Relaxed structures from a DFT study of gaseous TaF4(NCO); name: tetrafluoro(isocyanato)tantalum

They can include metastable forms and fragments. An ion may have rearranged or come apart. Learned potentials proposed many of the starting structures.

The neutral form of TaF4(NCO) (1 C, 4 F, 1 N, 1 O and 1 Ta atoms, singlet), relaxed in ωB97X-D3(BJ):
8
pbc="F F F"
Ta -0.519 0.385 -0.673
F -1.826 -0.681 -1.448
F 0.647 -0.142 -2.054
F -0.154 2.15 -1.114
F -1.825 1.016 0.527
O 1.876 -1.393 2.436
C 1.235 -0.916 1.6
N 0.565 -0.419 0.727

The cation of TaF4(NCO) (1 C, 4 F, 1 N, 1 O and 1 Ta atoms, charge +1, doublet), relaxed in ωB97X-D3(BJ):
8
pbc="F F F"
Ta -0.743 0.569 -0.719
F -1.932 1.259 -1.903
F 0.656 0.32 -1.862
F -0.594 1.989 0.408
F -1.751 -0.845 -0.15
O 2.187 -1.722 2.087
C 1.469 -1.112 1.421
N 0.709 -0.459 0.719

The anion of TaF4(NCO) (1 C, 4 F, 1 N, 1 O and 1 Ta atoms, charge -1, doublet), relaxed in ωB97X-D3(BJ):
8
pbc="F F F"
Ta -0.205 0.356 -0.926
F -1.097 -1.329 -1.282
F 1.057 -0.245 -2.257
F 0.297 2.125 -1.514
F -1.72 1.272 -0.137
O 0.914 -1.074 3.117
C 0.554 -0.726 2.039
N 0.201 -0.379 0.961

The neutral form of TaF3(NCO) (1 C, 3 F, 1 N, 1 O and 1 Ta atoms, doublet), relaxed in ωB97X-D3(BJ):
7
pbc="F F F"
Ta -0.783 0.457 -0.595
F -0.62 -0.565 -2.154
F -0.869 2.131 -1.431
F -2.06 0.801 0.73
O 2.342 -1.372 1.775
C 1.458 -0.941 1.156
N 0.531 -0.512 0.518

The cation of TaF3(NCO) (1 C, 3 F, 1 N, 1 O and 1 Ta atoms, charge +1, singlet), relaxed in ωB97X-D3(BJ):
7
pbc="F F F"
Ta -0.821 0.391 -0.553
F -1.069 -0.649 -2.021
F -0.444 2.094 -1.058
F -2.311 0.363 0.484
O 2.451 -1.167 1.653
C 1.573 -0.745 1.066
N 0.621 -0.287 0.429

The anion of TaF3(NCO) (1 C, 3 F, 1 N, 1 O and 1 Ta atoms, charge -1, singlet), relaxed in ωB97X-D3(BJ):
7
pbc="F F F"
Ta -0.694 0.627 -0.647
F 0.076 -0.181 -2.199
F -1.844 1.698 -1.732
F -1.428 1.39 0.944
O 2.024 -1.829 1.887
C 1.298 -1.179 1.212
N 0.569 -0.527 0.536
